Relaxed structures from a DFT study of Sn on Ta's site at the 1/2⟨111⟩ edge dislocation in Ta (Im-3m)

They can include metastable forms and reference structures, such as a clean host or a free molecule. Learned potentials proposed many of the starting structures, and made any amorphous part.

The defect in the dipole's cell (SnTa413), relaxed in PBEsol with the first 233 atoms held:
414
Lattice="32.7401 0 0 0.522 27.8847 -2.6796 0 0 8.0389" pbc="T T T"
Ta 11.855 17.828 -1.352
Ta 6.124 22.392 -1.351
Ta 9.01 22.459 -1.354
Ta 11.891 22.471 -1.352
Ta 3.021 26.77 -1.357
Ta 6.016 26.922 -1.368
Ta 8.977 27.024 -1.365
Ta 6.289 17.736 -1.341
Ta 9.064 17.816 -1.35
Ta 11.919 27.045 -1.347
Ta 14.866 26.98 -1.337
Ta 6.184 5.792 -0.051
Ta 9.29 5.956 -0.074
Ta 5.526 10.532 -0.064
Ta 8.22 10.731 -0.057
Ta 0.45 1.016 0.001
Ta 18.372 1.148 -0.014
Ta 3.452 1.175 -0.011
Ta 6.456 1.334 -0.024
Ta 15.372 1.312 -0.002
Ta 9.433 1.44 -0.022
Ta 12.394 1.43 0
Ta 24.4 5.441 -0.013
Ta 27.278 5.415 -0.011
Ta 30.16 5.448 -0.01
Ta 0.31 5.53 -0.017
Ta 21.514 5.519 -0.007
Ta 3.221 5.647 -0.031
Ta 18.609 5.633 0.006
Ta 15.654 5.775 0.022
Ta 32.836 10.195 -0.029
Ta 2.827 10.346 -0.049
Ta 16.301 10.52 0.037
Ta 13.612 10.721 0.035
Ta 10.917 10.816 -0.008
Ta 5.425 15.317 -0.012
Ta 8.166 15.443 -0.017
Ta 13.68 15.44 -0.005
Ta 10.923 15.487 -0.01
Ta 5.278 20.05 0.007
Ta 8.097 20.133 -0.005
Ta 13.757 20.134 -0.019
Ta 10.927 20.164 -0.012
Ta 5.075 24.625 -0.025
Ta 8.014 24.724 -0.022
Ta 13.852 24.733 -0.004
Ta 10.933 24.766 -0.014
Ta 12.561 5.95 0.053
Ta 7.46 8.271 1.176
Ta 10.058 8.4 1.231
Ta 26.304 3.124 1.326
Ta 29.222 3.143 1.336
Ta 23.382 3.18 1.318
Ta 32.152 3.226 1.341
Ta 20.44 3.291 1.316
Ta 2.375 3.358 1.334
Ta 17.459 3.445 1.331
Ta 5.379 3.523 1.317
Ta 14.437 3.62 1.349
Ta 8.407 3.675 1.308
Ta 11.422 3.705 1.332
Ta 26.337 7.727 1.329
Ta 29.168 7.74 1.324
Ta 23.509 7.775 1.338
Ta 31.992 7.807 1.313
Ta 2.052 7.918 1.29
Ta 4.8 8.064 1.252
Ta 4.556 12.866 1.307
Ta 7.261 13.045 1.297
Ta 10 13.134 1.318
Ta 7.211 17.77 1.335
Ta 9.994 17.827 1.328
Ta 12.784 17.816 1.326
Ta 4.193 22.325 1.336
Ta 7.087 22.419 1.327
Ta 9.971 22.469 1.326
Ta 12.85 22.462 1.329
Ta 4.022 26.824 1.318
Ta 15.854 26.941 1.343
Ta 7.006 26.964 1.311
Ta 9.959 27.041 1.319
Ta 12.899 27.032 1.338
Ta 20.7 7.869 1.353
Ta 17.931 8 1.388
Ta 15.235 8.176 1.435
Ta 15.479 12.982 1.357
Ta 12.756 13.113 1.352
Ta 4.455 17.65 1.35
Ta 12.629 8.385 1.503
Ta 4.202 5.692 2.644
Ta 7.202 5.856 2.614
Ta 10.363 5.958 2.646
Ta 1.011 10.242 2.645
Ta 3.728 10.404 2.624
Ta 6.424 10.602 2.617
Ta 9.121 10.777 2.63
Ta 1.449 1.067 2.677
Ta 4.454 1.229 2.664
Ta 16.371 1.258 2.674
Ta 7.45 1.376 2.654
Ta 13.385 1.398 2.68
Ta 10.42 1.453 2.664
Ta 25.359 5.426 2.667
Ta 28.238 5.42 2.67
Ta 22.477 5.488 2.669
Ta 31.122 5.47 2.668
Ta 1.277 5.566 2.659
Ta 19.581 5.592 2.681
Ta 16.645 5.724 2.694
Ta 13.601 5.907 2.734
Ta 17.199 10.456 2.713
Ta 14.51 10.66 2.716
Ta 11.815 10.803 2.696
Ta 3.613 15.205 2.676
Ta 6.336 15.366 2.664
Ta 14.595 15.405 2.675
Ta 9.084 15.467 2.664
Ta 11.843 15.481 2.672
Ta 6.216 20.083 2.682
Ta 9.04 20.15 2.671
Ta 11.871 20.161 2.666
Ta 3.096 24.533 2.661
Ta 6.058 24.664 2.655
Ta 8.988 24.746 2.66
Ta 14.828 24.707 2.678
Ta 11.906 24.763 2.67
Ta 8.321 8.349 3.827
Ta 5.696 8.124 3.917
Ta 27.276 3.122 4.009
Ta 21.424 3.248 3.995
Ta 24.357 3.154 4
Ta 30.196 3.165 4.017
Ta 0.395 3.265 4.02
Ta 3.371 3.411 4.008
Ta 18.457 3.39 4.005
Ta 6.389 3.582 3.99
Ta 15.448 3.561 4.022
Ta 9.412 3.696 3.997
Ta 12.428 3.689 4.02
Ta 27.281 7.724 4.008
Ta 0.189 7.84 3.988
Ta 21.633 7.833 4.026
Ta 24.45 7.754 4.015
Ta 30.111 7.757 4.001
Ta 2.975 7.963 3.957
Ta 10.906 8.393 4.021
Ta 2.755 12.745 3.994
Ta 5.456 12.93 3.983
Ta 8.17 13.087 3.979
Ta 10.92 13.139 4.009
Ta 13.668 13.081 4.038
Ta 5.37 17.695 4.024
Ta 8.136 17.797 4.011
Ta 10.925 17.831 4.008
Ta 13.711 17.797 4.004
Ta 5.159 22.36 4.012
Ta 8.049 22.442 4.005
Ta 13.809 22.446 4.009
Ta 10.931 22.473 4.006
Ta 2.019 26.716 4.007
Ta 5.021 26.875 3.994
Ta 16.845 26.896 4.022
Ta 7.993 26.998 3.992
Ta 10.939 27.048 4.005
Ta 13.882 27.01 4.021
Ta 18.849 7.953 4.055
Ta 16.126 8.109 4.093
Ta 13.497 8.335 4.184
Ta 17.372 1.202 5.349
Ta 5.456 1.284 5.339
Ta 8.444 1.413 5.335
Ta 26.318 5.417 5.347
Ta 29.198 5.43 5.35
Ta 23.439 5.462 5.347
Ta 32.085 5.498 5.346
Ta 2.246 5.605 5.333
Ta 5.189 5.74 5.317
Ta 8.249 5.922 5.276
Ta 1.921 10.292 5.318
Ta 4.627 10.466 5.299
Ta 7.32 10.672 5.3
Ta 10.018 10.806 5.327
Ta 7.25 15.409 5.342
Ta 10.004 15.482 5.346
Ta 12.814 20.15 5.343
Ta 9.983 20.16 5.349
Ta 4.088 24.581 5.337
Ta 7.038 24.697 5.336
Ta 9.961 24.76 5.342
Ta 32.195 0.968 5.363
Ta 2.45 1.121 5.352
Ta 11.407 1.449 5.353
Ta 14.378 1.357 5.36
Ta 20.549 5.554 5.356
Ta 17.63 5.677 5.368
Ta 14.644 5.837 5.394
Ta 11.507 5.959 5.377
Ta 18.097 10.394 5.388
Ta 15.404 10.589 5.397
Ta 12.712 10.77 5.39
Ta 4.518 15.263 5.351
Ta 12.762 15.465 5.354
Ta 4.345 20.013 5.374
Ta 7.156 20.11 5.358
Ta 12.879 24.753 5.352
Ta 9.189 8.391 6.52
Ta 3.892 8.011 6.624
Ta 6.586 8.191 6.572
Ta 25.331 3.135 6.682
Ta 28.249 3.129 6.692
Ta 22.405 3.211 6.675
Ta 31.172 3.193 6.699
Ta 1.382 3.31 6.697
Ta 19.451 3.338 6.679
Ta 4.373 3.466 6.682
Ta 16.456 3.501 6.696
Ta 7.401 3.637 6.664
Ta 10.419 3.708 6.684
Ta 13.432 3.663 6.708
Ta 25.393 7.737 6.691
Ta 28.225 7.728 6.686
Ta 22.569 7.802 6.701
Ta 31.052 7.78 6.677
Ta 1.123 7.877 6.66
Ta 19.771 7.909 6.722
Ta 3.656 12.804 6.67
Ta 6.357 12.991 6.659
Ta 14.575 13.037 6.719
Ta 9.083 13.117 6.666
Ta 11.839 13.132 6.7
Ta 17.023 8.051 6.76
Ta 14.357 8.252 6.83
Ta 11.758 8.401 6.805
Ta 25.487 17.115 -1.388
Ta 22.802 17.293 -1.396
Ta 20.1 17.485 -1.39
Ta 17.383 17.645 -1.373
Ta 14.632 17.768 -1.359
Ta 26.752 21.929 -1.351
Ta 23.582 22.032 -1.399
Ta 20.571 22.208 -1.37
Ta 17.65 22.337 -1.357
Ta 14.766 22.427 -1.352
Ta 23.833 26.521 -1.366
Ta 20.844 26.683 -1.356
Ta 28.173 17.108 -1.328
Ta 30.881 17.229 -1.306
Ta 0.837 17.422 -1.308
Ta 3.546 17.597 -1.324
Ta 30.012 21.985 -1.294
Ta 33.04 22.154 -1.327
Ta 3.229 22.286 -1.339
Ta 26.8 26.432 -1.349
Ta 29.768 26.482 -1.337
Ta 32.759 26.613 -1.346
Ta 17.844 26.846 -1.34
Ta 24.673 19.553 -0.242
Ta 22.059 19.769 -0.104
Ta 19.341 19.932 -0.062
Ta 27.268 0.84 -0.006
Ta 24.328 0.875 -0.025
Ta 30.215 0.893 0.003
Ta 21.368 0.989 -0.028
Ta 24.496 10.087 -0.006
Ta 27.284 10.056 -0.012
Ta 30.071 10.094 -0.016
Ta 21.731 10.19 0.004
Ta 18.999 10.335 0.021
Ta 27.299 14.721 -0.027
Ta 24.542 14.81 -0.029
Ta 30.035 14.811 0.018
Ta 21.819 14.955 -0.04
Ta 32.746 14.961 0.011
Ta 2.711 15.146 0
Ta 19.125 15.143 -0.022
Ta 16.415 15.309 -0.011
Ta 2.497 19.925 0.033
Ta 16.566 20.052 -0.034
Ta 25.775 24.184 -0.008
Ta 28.819 24.197 -0.002
Ta 22.761 24.318 -0.025
Ta 31.847 24.323 0.001
Ta 2.107 24.485 -0.014
Ta 19.758 24.496 -0.006
Ta 16.786 24.641 0.002
Ta 27.271 19.492 0.056
Ta 32.517 19.767 0.063
Ta 29.868 19.562 0.152
Ta 26.363 12.401 1.328
Ta 29.124 12.426 1.334
Ta 23.61 12.477 1.323
Ta 31.87 12.526 1.332
Ta 20.883 12.624 1.332
Ta 1.852 12.687 1.319
Ta 18.178 12.794 1.344
Ta 26.395 17.029 1.281
Ta 23.679 17.225 1.283
Ta 21.002 17.424 1.287
Ta 18.29 17.591 1.298
Ta 15.551 17.733 1.316
Ta 24.587 21.967 1.26
Ta 28.005 21.954 1.334
Ta 1.28 22.202 1.347
Ta 21.549 22.16 1.3
Ta 18.62 22.301 1.316
Ta 15.727 22.401 1.324
Ta 27.786 26.431 1.343
Ta 24.828 26.478 1.318
Ta 30.763 26.522 1.341
Ta 21.845 26.623 1.32
Ta 1.023 26.666 1.331
Ta 18.842 26.793 1.336
Ta 29.077 17.14 1.368
Ta 31.785 17.286 1.371
Ta 1.738 17.485 1.368
Ta 31.057 22.052 1.368
Sn 25.52 19.443 2.527
Ta 22.84 19.708 2.536
Ta 25.453 14.758 2.65
Ta 22.727 14.905 2.64
Ta 20.198 19.883 2.62
Ta 17.486 20.016 2.643
Ta 23.784 24.243 2.641
Ta 28.248 0.847 2.678
Ta 22.359 0.943 2.652
Ta 25.31 0.852 2.66
Ta 31.203 0.929 2.684
Ta 19.373 1.094 2.661
Ta 22.649 10.148 2.68
Ta 25.424 10.069 2.67
Ta 28.214 10.061 2.668
Ta 30.996 10.123 2.661
Ta 19.905 10.284 2.694
Ta 28.204 14.766 2.677
Ta 30.939 14.851 2.697
Ta 0.906 15.025 2.686
Ta 20.023 15.08 2.652
Ta 17.32 15.255 2.665
Ta 0.676 19.825 2.733
Ta 3.42 19.971 2.704
Ta 14.692 20.112 2.658
Ta 26.8 24.159 2.681
Ta 29.821 24.226 2.685
Ta 20.752 24.439 2.669
Ta 32.845 24.377 2.677
Ta 17.769 24.598 2.68
Ta 28.197 19.51 2.798
Ta 30.787 19.631 2.791
Ta 24.528 12.441 3.999
Ta 27.286 12.401 4.007
Ta 30.041 12.452 4.012
Ta 21.789 12.57 4.005
Ta 32.781 12.575 4.008
Ta 19.078 12.735 4.02
Ta 16.379 12.919 4.033
Ta 24.565 17.112 3.991
Ta 27.297 17.087 4.007
Ta 29.984 17.176 4.047
Ta 21.886 17.362 3.965
Ta 2.642 17.543 4.041
Ta 19.188 17.533 3.981
Ta 16.467 17.691 3.992
Ta 25.708 21.949 3.989
Ta 22.544 22.101 3.97
Ta 32.044 22.107 4.048
Ta 2.257 22.244 4.025
Ta 19.581 22.261 4.001
Ta 16.688 22.373 4.005
Ta 25.818 26.451 3.998
Ta 28.774 26.452 4.025
Ta 22.845 26.563 3.995
Ta 31.754 26.561 4.017
Ta 19.842 26.736 4.01
Ta 32.682 17.354 4.055
Ta 28.95 21.944 4.066
Ta 23.836 19.631 5.141
Ta 26.289 0.84 5.346
Ta 23.345 0.902 5.333
Ta 20.373 1.036 5.336
Ta 26.353 10.057 5.348
Ta 29.143 10.074 5.346
Ta 31.917 10.156 5.336
Ta 23.623 14.819 5.337
Ta 26.368 14.763 5.337
Ta 20.919 15.021 5.326
Ta 18.221 15.197 5.342
Ta 26.46 19.489 5.296
Ta 21.165 19.828 5.277
Ta 18.419 19.976 5.321
Ta 15.629 20.085 5.334
Ta 24.788 24.225 5.341
Ta 21.761 24.376 5.344
Ta 29.231 0.867 5.36
Ta 23.571 10.117 5.357
Ta 20.815 10.233 5.368
Ta 29.124 14.782 5.372
Ta 31.843 14.904 5.374
Ta 1.807 15.085 5.363
Ta 15.504 15.359 5.352
Ta 1.582 19.876 5.403
Ta 27.794 24.176 5.353
Ta 30.826 24.265 5.367
Ta 1.109 24.429 5.351
Ta 18.759 24.549 5.356
Ta 15.803 24.678 5.361
Ta 29.031 19.513 5.499
Ta 31.634 19.701 5.457
Ta 25.445 12.423 6.682
Ta 28.205 12.406 6.688
Ta 22.699 12.519 6.684
Ta 30.956 12.487 6.692
Ta 0.947 12.629 6.683
Ta 19.979 12.681 6.695
Ta 17.278 12.855 6.708

The defect in the dipole's cell (SnTa413), relaxed in PBEsol with the first 230 atoms held:
414
Lattice="32.7401 0 0 0.522 27.8847 -2.6796 0 0 8.0389" pbc="T T T"
Ta 11.855 17.828 -1.352
Ta 14.636 17.769 -1.359
Ta 14.77 22.425 -1.352
Ta 9.01 22.459 -1.354
Ta 11.891 22.471 -1.352
Ta 6.016 26.922 -1.368
Ta 8.977 27.024 -1.365
Ta 6.289 17.736 -1.341
Ta 9.064 17.816 -1.35
Ta 11.919 27.045 -1.347
Ta 14.866 26.98 -1.337
Ta 6.184 5.792 -0.051
Ta 9.29 5.956 -0.074
Ta 5.526 10.532 -0.064
Ta 8.22 10.731 -0.057
Ta 18.372 1.148 -0.014
Ta 6.456 1.334 -0.024
Ta 15.372 1.312 -0.002
Ta 9.433 1.44 -0.022
Ta 12.394 1.43 0
Ta 24.4 5.441 -0.013
Ta 30.16 5.448 -0.01
Ta 0.31 5.53 -0.017
Ta 21.514 5.519 -0.007
Ta 3.221 5.647 -0.031
Ta 18.609 5.633 0.006
Ta 15.654 5.775 0.022
Ta 24.496 10.09 -0.008
Ta 27.282 10.057 -0.012
Ta 30.071 10.093 -0.016
Ta 21.73 10.191 0.004
Ta 32.836 10.195 -0.029
Ta 2.827 10.346 -0.049
Ta 18.999 10.337 0.022
Ta 16.301 10.52 0.037
Ta 13.612 10.721 0.035
Ta 10.917 10.816 -0.008
Ta 5.425 15.317 -0.012
Ta 16.416 15.313 -0.011
Ta 8.166 15.443 -0.017
Ta 13.68 15.44 -0.005
Ta 10.923 15.487 -0.01
Ta 8.097 20.133 -0.005
Ta 13.757 20.134 -0.019
Ta 16.574 20.053 -0.031
Ta 10.927 20.164 -0.012
Ta 8.014 24.724 -0.022
Ta 13.852 24.733 -0.004
Ta 10.933 24.766 -0.014
Ta 12.561 5.95 0.053
Ta 7.46 8.271 1.176
Ta 10.058 8.4 1.231
Ta 20.44 3.291 1.316
Ta 2.375 3.358 1.334
Ta 17.459 3.445 1.331
Ta 5.379 3.523 1.317
Ta 14.437 3.62 1.349
Ta 8.407 3.675 1.308
Ta 11.422 3.705 1.332
Ta 26.337 7.727 1.329
Ta 29.168 7.74 1.324
Ta 23.509 7.775 1.338
Ta 31.992 7.807 1.313
Ta 2.052 7.918 1.29
Ta 4.8 8.064 1.252
Ta 20.884 12.626 1.33
Ta 1.853 12.686 1.319
Ta 18.179 12.797 1.345
Ta 4.556 12.866 1.307
Ta 7.261 13.045 1.297
Ta 10 13.134 1.318
Ta 15.557 17.735 1.316
Ta 7.211 17.77 1.335
Ta 9.994 17.827 1.328
Ta 12.784 17.816 1.326
Ta 7.087 22.419 1.327
Ta 15.732 22.398 1.326
Ta 9.971 22.469 1.326
Ta 12.85 22.462 1.329
Ta 15.854 26.941 1.343
Ta 7.006 26.964 1.311
Ta 9.959 27.041 1.319
Ta 12.899 27.032 1.338
Ta 20.7 7.869 1.353
Ta 17.931 8 1.388
Ta 15.235 8.176 1.435
Ta 15.479 12.982 1.357
Ta 12.756 13.113 1.352
Ta 12.629 8.385 1.503
Ta 4.202 5.692 2.644
Ta 7.202 5.856 2.614
Ta 10.363 5.958 2.646
Ta 1.011 10.242 2.645
Ta 3.728 10.404 2.624
Ta 6.424 10.602 2.617
Ta 9.121 10.777 2.63
Ta 4.454 1.229 2.664
Ta 16.371 1.258 2.674
Ta 7.45 1.376 2.654
Ta 13.385 1.398 2.68
Ta 10.42 1.453 2.664
Ta 25.359 5.426 2.667
Ta 22.477 5.488 2.669
Ta 31.122 5.47 2.668
Ta 1.277 5.566 2.659
Ta 19.581 5.592 2.681
Ta 16.645 5.724 2.694
Ta 13.601 5.907 2.734
Ta 25.423 10.071 2.669
Ta 28.213 10.061 2.667
Ta 30.996 10.12 2.661
Ta 22.649 10.151 2.679
Ta 19.905 10.285 2.695
Ta 17.199 10.456 2.713
Ta 14.51 10.66 2.716
Ta 11.815 10.803 2.696
Ta 17.322 15.259 2.665
Ta 6.336 15.366 2.664
Ta 14.595 15.405 2.675
Ta 9.084 15.467 2.664
Ta 11.843 15.481 2.672
Ta 9.04 20.15 2.671
Ta 14.699 20.112 2.657
Ta 11.871 20.161 2.666
Ta 8.988 24.746 2.66
Ta 14.828 24.707 2.678
Ta 11.906 24.763 2.67
Ta 8.321 8.349 3.827
Ta 5.696 8.124 3.917
Ta 3.371 3.411 4.008
Ta 18.457 3.39 4.005
Ta 6.389 3.582 3.99
Ta 15.448 3.561 4.022
Ta 9.412 3.696 3.997
Ta 12.428 3.689 4.02
Ta 27.281 7.724 4.008
Ta 0.189 7.84 3.988
Ta 21.633 7.833 4.026
Ta 24.45 7.754 4.015
Ta 30.111 7.757 4.001
Ta 2.975 7.963 3.957
Ta 10.906 8.393 4.021
Ta 2.755 12.745 3.994
Ta 19.079 12.739 4.021
Ta 5.456 12.93 3.983
Ta 16.379 12.921 4.033
Ta 8.17 13.087 3.979
Ta 10.92 13.139 4.009
Ta 13.668 13.081 4.038
Ta 16.476 17.695 3.991
Ta 8.136 17.797 4.011
Ta 10.925 17.831 4.008
Ta 13.711 17.797 4.004
Ta 8.049 22.442 4.005
Ta 13.809 22.446 4.009
Ta 10.931 22.473 4.006
Ta 16.845 26.896 4.022
Ta 7.993 26.998 3.992
Ta 10.939 27.048 4.005
Ta 13.882 27.01 4.021
Ta 18.849 7.953 4.055
Ta 16.126 8.109 4.093
Ta 13.497 8.335 4.184
Ta 17.372 1.202 5.349
Ta 5.456 1.284 5.339
Ta 8.444 1.413 5.335
Ta 29.198 5.43 5.35
Ta 23.439 5.462 5.347
Ta 32.085 5.498 5.346
Ta 2.246 5.605 5.333
Ta 5.189 5.74 5.317
Ta 8.249 5.922 5.276
Ta 26.352 10.06 5.348
Ta 29.143 10.073 5.346
Ta 31.918 10.155 5.336
Ta 1.921 10.292 5.318
Ta 4.627 10.466 5.299
Ta 7.32 10.672 5.3
Ta 10.018 10.806 5.327
Ta 18.225 15.203 5.339
Ta 7.25 15.409 5.342
Ta 10.004 15.482 5.346
Ta 12.814 20.15 5.343
Ta 15.638 20.085 5.333
Ta 9.983 20.16 5.349
Ta 7.038 24.697 5.336
Ta 9.961 24.76 5.342
Ta 11.407 1.449 5.353
Ta 14.378 1.357 5.36
Ta 20.549 5.554 5.356
Ta 17.63 5.677 5.368
Ta 14.644 5.837 5.394
Ta 11.507 5.959 5.377
Ta 23.571 10.117 5.355
Ta 20.815 10.236 5.369
Ta 18.097 10.394 5.388
Ta 15.404 10.589 5.397
Ta 12.712 10.77 5.39
Ta 4.518 15.263 5.351
Ta 15.508 15.362 5.352
Ta 12.762 15.465 5.354
Ta 7.156 20.11 5.358
Ta 15.805 24.675 5.359
Ta 12.879 24.753 5.352
Ta 9.189 8.391 6.52
Ta 3.892 8.011 6.624
Ta 6.586 8.191 6.572
Ta 1.382 3.31 6.697
Ta 19.451 3.338 6.679
Ta 4.373 3.466 6.682
Ta 16.456 3.501 6.696
Ta 7.401 3.637 6.664
Ta 10.419 3.708 6.684
Ta 13.432 3.663 6.708
Ta 25.393 7.737 6.691
Ta 28.225 7.728 6.686
Ta 22.569 7.802 6.701
Ta 31.052 7.78 6.677
Ta 1.123 7.877 6.66
Ta 19.771 7.909 6.722
Ta 19.98 12.682 6.695
Ta 3.656 12.804 6.67
Ta 17.279 12.858 6.708
Ta 6.357 12.991 6.659
Ta 14.575 13.037 6.719
Ta 9.083 13.117 6.666
Ta 11.839 13.132 6.7
Ta 17.023 8.051 6.76
Ta 14.357 8.252 6.83
Ta 11.758 8.401 6.805
Ta 26.6 21.922 -1.456
Ta 25.498 17.113 -1.403
Ta 22.803 17.295 -1.406
Ta 20.112 17.49 -1.394
Ta 17.392 17.649 -1.372
Ta 23.527 22.045 -1.395
Ta 20.564 22.207 -1.372
Ta 17.654 22.33 -1.36
Ta 6.125 22.392 -1.35
Ta 23.818 26.533 -1.358
Ta 29.787 26.51 -1.369
Ta 3.022 26.771 -1.359
Ta 28.19 17.082 -1.334
Ta 30.892 17.208 -1.3
Ta 0.845 17.416 -1.301
Ta 3.549 17.598 -1.321
Ta 30.006 21.971 -1.285
Ta 33.036 22.146 -1.322
Ta 3.23 22.285 -1.339
Ta 26.802 26.437 -1.348
Ta 32.761 26.606 -1.349
Ta 20.83 26.687 -1.35
Ta 17.838 26.847 -1.339
Ta 24.722 19.535 -0.198
Ta 27.306 19.501 -0.065
Ta 22.088 19.775 -0.088
Ta 19.361 19.928 -0.057
Ta 28.833 24.282 -0.059
Ta 27.271 0.84 -0.01
Ta 24.327 0.882 -0.018
Ta 30.219 0.895 -0.005
Ta 0.452 1.016 -0.004
Ta 21.363 0.993 -0.021
Ta 3.453 1.176 -0.012
Ta 27.279 5.417 -0.011
Ta 27.285 14.749 -0.016
Ta 24.54 14.801 -0.046
Ta 30.036 14.8 0.019
Ta 21.829 14.964 -0.037
Ta 32.752 14.952 0.014
Ta 2.714 15.144 0.001
Ta 19.127 15.144 -0.026
Ta 2.5 19.924 0.038
Ta 5.282 20.049 0.007
Ta 25.776 24.195 -0.017
Ta 22.754 24.321 -0.014
Ta 31.82 24.303 -0.011
Ta 2.099 24.481 -0.018
Ta 19.746 24.498 -0.006
Ta 5.075 24.626 -0.025
Ta 16.781 24.638 0.001
Ta 32.522 19.753 0.076
Ta 29.915 19.517 0.192
Ta 26.304 3.128 1.329
Ta 29.223 3.145 1.333
Ta 23.381 3.18 1.321
Ta 32.155 3.228 1.338
Ta 26.363 12.407 1.323
Ta 29.121 12.421 1.331
Ta 23.611 12.481 1.32
Ta 31.869 12.521 1.332
Ta 26.397 17.091 1.286
Ta 23.698 17.222 1.279
Ta 21.007 17.426 1.28
Ta 18.302 17.599 1.301
Ta 24.498 21.973 1.267
Sn 27.81 21.995 1.318
Ta 21.526 22.157 1.303
Ta 4.197 22.325 1.337
Ta 18.618 22.292 1.316
Ta 27.788 26.443 1.33
Ta 24.826 26.483 1.325
Ta 30.756 26.503 1.331
Ta 21.837 26.628 1.326
Ta 1.013 26.656 1.33
Ta 4.02 26.823 1.317
Ta 18.836 26.793 1.337
Ta 29.09 17.115 1.373
Ta 31.789 17.268 1.377
Ta 1.745 17.48 1.374
Ta 4.459 17.648 1.351
Ta 31.073 22.01 1.383
Ta 1.292 22.192 1.351
Ta 25.572 19.476 2.473
Ta 25.452 14.774 2.638
Ta 22.729 14.903 2.638
Ta 20.027 15.086 2.649
Ta 22.977 19.709 2.572
Ta 20.274 19.881 2.611
Ta 17.506 20.013 2.644
Ta 22.355 0.944 2.659
Ta 25.31 0.858 2.663
Ta 28.254 0.86 2.675
Ta 31.209 0.927 2.681
Ta 1.45 1.066 2.676
Ta 19.369 1.095 2.663
Ta 28.239 5.421 2.668
Ta 28.205 14.754 2.675
Ta 30.945 14.836 2.701
Ta 0.912 15.018 2.689
Ta 3.615 15.203 2.676
Ta 0.677 19.82 2.74
Ta 3.418 19.969 2.707
Ta 6.217 20.083 2.682
Ta 29.796 24.212 2.674
Ta 23.757 24.271 2.665
Ta 26.74 24.264 2.713
Ta 20.739 24.446 2.671
Ta 32.822 24.354 2.668
Ta 3.093 24.532 2.66
Ta 17.765 24.596 2.68
Ta 6.059 24.664 2.654
Ta 28.174 19.512 2.753
Ta 30.768 19.574 2.85
Ta 25.56 21.945 3.942
Ta 27.276 3.127 4.009
Ta 21.425 3.247 3.995
Ta 24.358 3.155 4.001
Ta 30.196 3.164 4.016
Ta 0.394 3.263 4.019
Ta 24.526 12.447 3.998
Ta 27.283 12.402 4.005
Ta 30.04 12.445 4.014
Ta 21.789 12.572 4.005
Ta 32.781 12.571 4.008
Ta 27.297 17.073 3.995
Ta 24.596 17.167 3.957
Ta 21.905 17.364 3.958
Ta 2.643 17.542 4.047
Ta 19.209 17.547 3.974
Ta 5.371 17.695 4.023
Ta 22.522 22.113 3.974
Ta 32.035 22.08 4.046
Ta 2.253 22.242 4.026
Ta 19.586 22.25 3.993
Ta 5.162 22.361 4.013
Ta 16.691 22.365 4.003
Ta 28.774 26.442 4.005
Ta 25.793 26.495 4.024
Ta 22.826 26.58 4.005
Ta 31.764 26.554 4.014
Ta 2.021 26.715 4.005
Ta 19.833 26.74 4.014
Ta 5.02 26.875 3.993
Ta 29.989 17.145 4.06
Ta 32.685 17.345 4.064
Ta 28.973 21.929 4.113
Ta 26.465 19.482 5.187
Ta 23.862 19.647 5.208
Ta 23.34 0.91 5.335
Ta 26.29 0.855 5.343
Ta 20.367 1.042 5.338
Ta 26.319 5.418 5.348
Ta 23.633 14.849 5.312
Ta 26.367 14.756 5.329
Ta 20.928 15.027 5.326
Ta 21.187 19.83 5.28
Ta 18.435 19.973 5.315
Ta 24.764 24.226 5.341
Ta 27.785 24.169 5.346
Ta 1.1 24.423 5.344
Ta 21.737 24.39 5.349
Ta 4.09 24.582 5.336
Ta 29.235 0.866 5.354
Ta 32.195 0.963 5.357
Ta 2.45 1.119 5.352
Ta 29.121 14.773 5.368
Ta 31.849 14.89 5.381
Ta 1.811 15.084 5.363
Ta 1.581 19.875 5.409
Ta 4.349 20.013 5.375
Ta 30.808 24.248 5.352
Ta 18.75 24.549 5.357
Ta 29.022 19.501 5.528
Ta 31.627 19.695 5.476
Ta 25.33 3.138 6.684
Ta 28.249 3.13 6.689
Ta 22.403 3.215 6.677
Ta 31.174 3.192 6.695
Ta 25.443 12.421 6.679
Ta 28.203 12.407 6.688
Ta 22.698 12.524 6.681
Ta 30.956 12.478 6.693
Ta 0.949 12.626 6.683
